Relaxed structures: I41/a BaWO4(001) on Pm-3m PbTiO3(100)

1 cell of BaWO4(001) on 2 of PbTiO3(100), with [010] along [011]; the film is strained by −0.9% and −0.9% in the plane and +0.1% along its normal. The learned potential PET-MAD placed the film on the substrate, for up to three pairs of terminations. DFT then relaxed up to 6 Å on each side of the interface, with the rest of the substrate held and the rest of the film rigid, and the same atoms of each slab alone.

The interface (6 Ba, 54 O, 10 Pb, 10 Ti and 6 W atoms), relaxed in r2SCAN+rVV10:
86
Lattice="3.9296 3.9296 0 -3.9296 3.9296 0 0 0 50.4" pbc="T T F"
O 1.829 1.958 6.633
Pb -3.491 3.977 6.647
Pb 0.438 3.977 6.647
O 1.829 5.888 6.633
Ti -1.837 1.986 8.507
O -2.087 3.921 8.516
O 1.842 3.921 8.516
Ti -1.837 5.916 8.507
O -0.039 1.934 8.554
O -0.039 5.864 8.554
O 1.879 1.951 10.53
O 1.879 5.88 10.53
Pb -3.72 3.962 10.562
Pb 0.21 3.962 10.562
Ti -1.965 1.965 12.49
O 0 1.965 12.49
Ti 1.965 1.965 12.49
O -1.965 3.93 12.49
O 1.965 3.93 12.49
O 0 5.894 12.49
Pb 0 0 14.455
O -1.965 1.965 14.455
O 1.965 1.965 14.455
Pb 0 3.93 14.455
Ti -1.965 1.965 16.42
O 0 1.965 16.42
Ti 1.965 1.965 16.42
O -1.965 3.93 16.42
O 1.965 3.93 16.42
O 0 5.894 16.42
Pb 0 0 18.384
O -1.965 1.965 18.384
O 1.965 1.965 18.384
Pb 0 3.93 18.384
Ti 1.887 1.891 20.324
O 0.03 2.015 20.26
O -1.932 3.958 20.278
Ti 1.916 5.85 20.324
O 2.015 3.961 20.388
O 0.036 5.928 20.411
O 1.874 1.901 22.34
O -1.778 2.096 22.315
Pb 3.792 3.833 22.354
Pb -0.056 3.856 22.403
O 0.052 5.999 24.006
O 1.93 3.988 24.106
Ti -2.013 5.754 24.221
Ti 1.87 5.806 24.165
O -1.747 3.952 24.441
O 0.09 1.902 24.543
O -1.465 6.345 26.236
O 1.42 5.839 26.316
Ba -0.075 2.903 26.973
W 0.02 6.494 27.219
O -3.543 4.203 27.814
O -0.226 5.298 28.5
O 1.589 3.31 29.159
O -1.608 2.244 29.262
Ba -2.159 4.728 30.238
W 1.814 4.739 30.209
O 3.228 4.347 31.226
O 0.366 5.04 31.223
O 1.263 2.381 32.355
O -1.599 3.075 32.352
W -0.169 2.726 33.362
Ba -0.168 6.657 33.36
O -0.516 1.293 34.369
O 0.176 4.159 34.37
O 2.144 2.194 35.495
O -2.478 3.258 35.496
W -2.133 4.692 36.503
Ba 1.795 4.691 36.506
O 0.366 1.11 37.511
O -0.702 4.347 37.513
O 2.331 3.075 38.64
O 1.263 6.31 38.642
Ba -0.168 2.728 39.647
W -0.169 6.655 39.647
O 0.193 0.227 40.648
O -0.537 5.225 40.647
O -1.782 2.256 41.777
O 1.437 3.194 41.783
W 1.791 4.692 42.718
Ba -2.138 4.69 42.819
O 3.202 4.387 43.735
O 0.379 5.006 43.73

The strained slab of I41/a BaWO4(001) alone (6 Ba, 24 O and 6 W atoms), relaxed in r2SCAN+rVV10:
36
Lattice="3.9296 3.9296 0 -3.9296 3.9296 0 0 0 30.72" pbc="T T F"
O 2.368 2.987 6.578
O 1.248 6.311 6.576
Ba -0.156 2.677 7.484
W -0.157 6.61 7.601
O 0.188 0.246 8.546
O -0.503 5.109 8.537
O -1.761 2.146 9.638
O 1.452 3.21 9.639
W 1.812 4.643 10.643
Ba -2.118 4.643 10.657
O 3.243 4.298 11.653
O 0.381 4.99 11.651
O 1.278 2.331 12.782
O -1.584 3.026 12.779
W -0.154 2.677 13.79
Ba -0.153 6.607 13.788
O -0.501 1.243 14.797
O 0.191 4.109 14.797
O -2.463 3.208 15.924
O -1.77 6.075 15.922
W -2.117 4.642 16.93
Ba 1.811 4.642 16.933
O 0.381 1.06 17.938
O -0.686 4.298 17.941
O 2.346 3.026 19.067
O 1.278 6.261 19.07
Ba -0.153 2.678 20.075
W -0.154 6.606 20.074
O -3.721 4.107 21.075
O -0.522 5.175 21.075
O -1.766 2.207 22.204
O 1.452 3.145 22.21
W 1.807 4.642 23.145
Ba -2.123 4.64 23.246
O 3.217 4.338 24.162
O 0.394 4.957 24.158

The interface (6 Ba, 54 O, 10 Pb, 10 Ti and 6 W atoms), relaxed in r2SCAN+rVV10:
86
Lattice="3.9296 3.9296 0 -3.9296 3.9296 0 0 0 51.2" pbc="T T F"
O 0.057 2.022 6.793
O -1.902 3.98 6.797
O 2.028 3.98 6.797
O 0.057 5.951 6.793
Ti 1.885 1.895 6.937
Ti 1.885 5.824 6.937
Pb -0.123 3.829 8.629
Pb 3.807 3.829 8.629
O -1.912 2.011 8.761
O -1.912 5.941 8.761
Ti 1.895 1.903 10.782
O 0.043 2.012 10.76
O -1.908 3.965 10.761
O 2.021 3.965 10.761
Ti 1.895 5.833 10.782
O 0.042 5.941 10.76
Pb 0 0 12.702
O -1.965 1.965 12.702
O 1.965 1.965 12.702
Pb 0 3.93 12.702
Ti -1.965 1.965 14.667
O 0 1.965 14.667
Ti 1.965 1.965 14.667
O -1.965 3.93 14.667
O 1.965 3.93 14.667
O 0 5.894 14.667
Pb 0 0 16.632
O -1.965 1.965 16.632
O 1.965 1.965 16.632
Pb 0 3.93 16.632
Ti -1.965 1.965 18.596
O 0 1.965 18.596
Ti 1.965 1.965 18.596
O -1.965 3.93 18.596
O 1.965 3.93 18.596
O 0 5.894 18.596
Pb 0.079 3.796 20.532
Pb 0.089 7.753 20.512
O -2.003 2.015 20.568
O 1.933 2.034 20.577
O -0.022 2.335 22.522
O -2.328 3.992 22.474
O 2.194 3.949 22.628
O -0.03 5.665 22.628
Ti -1.885 5.798 22.585
Ti 2.022 5.781 22.566
O -1.894 2.253 24.387
O 1.748 1.867 24.54
Pb 0.087 3.545 24.483
Pb -3.654 3.771 24.456
O -0.383 2.005 26.844
O 0.75 6.644 26.932
Ba -1.766 5.946 27.595
W -1.795 2.172 27.895
O 1.739 4.502 28.612
O -1.441 3.562 28.963
O 0.56 1.54 29.814
O -0.133 6.54 29.864
W -3.643 4.041 30.85
Ba 0.303 4.046 30.887
O -2.204 3.715 31.865
O 2.793 4.407 31.862
O 0.828 2.443 32.991
O -0.239 5.678 32.993
Ba -1.67 2.095 33.999
W -1.671 6.024 34.001
O 2.603 3.527 35.009
O -2.018 4.59 35.008
O -0.051 2.626 36.135
O 0.642 5.492 36.134
Ba -3.637 4.059 37.145
W 0.295 4.059 37.142
O 1.726 3.715 38.152
O -1.137 4.407 38.15
O -0.239 1.748 39.281
O 0.828 6.373 39.279
W -1.672 2.093 40.286
Ba -1.67 6.025 40.286
O -1.309 3.524 41.287
O 1.89 4.593 41.286
O 0.646 1.624 42.416
O -0.065 6.492 42.422
W -3.641 4.06 43.357
Ba 0.289 4.058 43.458
O -2.23 3.755 44.374
O 2.807 4.374 44.369
